Cubic Y3GeN from first principles

Y3GeN was built from La3GeN (Pm-3m; itself a constructed crystal) by replacing La by Y.

Method
The geometry is from PBEsol (VASP, 520 eV cutoff) under symmetry constraints. Single-point runs followed with the hybrid HSE06 (VASP). Values from the machine-learned potential PET-OMat-S and r2SCAN (VASP) follow a separate relaxation.

Computing times, on virtual CPUs of a shared AMD EPYC server
Method | k-points | One run
PBEsol (VASP) | 8×8×8 | 1.7 min on 1 CPU
r2SCAN (VASP) | 8×8×8 | 2.3 min on 2 CPUs
HSE06 (VASP) | 8×8×8 | 23 min on 16 CPUs
PET-OMat-S | n/a | under 1 s on 1 CPU
One run is the wall time to compute the 5-atom cell from scratch, at fixed geometry with those k-points, plus any analysis of its bands, orbitals and charges, which differs between methods. HSE06 (VASP) takes its exact exchange from every second k-point along each axis.

A machine-learned potential finds that this structure, once disturbed, distorts and gains at least 35 meV per atom. HSE06 tends to make a metal's bands too wide and its moments too large, so a GGA is often nearer to measurement. The density of states is a broadened average over interpolated bands, and can be 20% or more from the value at the Fermi level itself.

Structure
The crystal is cubic (Pm-3m). Its primitive cell in JSON:
{"lattice_angstrom": [[4.6628, 0.0, 0.0], [0.0, 4.6628, 0.0], [0.0, 0.0, 4.6628]], "species": ["N", "Ge", "Y", "Y", "Y"], "fractional": [[0.5, 0.5, 0.5], [0.0, 0.0, 0.0], [0.0, 0.5, 0.5], [0.5, 0.0, 0.5], [0.5, 0.5, 0.0]]}

Stability
At 0 K, PET-OMat-S finds it unstable, with imaginary vibration in a supercell of 40 atoms (down to 69i cm⁻¹).

Properties
Property | Method and value
Formation energy (eV/atom) | PBEsol gives −1.122, PET-OMat-S gives −1.037, r2SCAN gives −1.158
Volume per atom (Å³) | PBEsol gives 20.28, PET-OMat-S gives 20.97, r2SCAN gives 20.85
Bulk modulus (GPa) | PET-OMat-S gives 91
Density of states at E_F (states/eV per atom) | PBEsol gives 0.55, HSE06 gives 0.45, r2SCAN gives 0.54

It has no band gap in PBEsol, and the states at the Fermi level are mainly Y d. It has none in HSE06 either.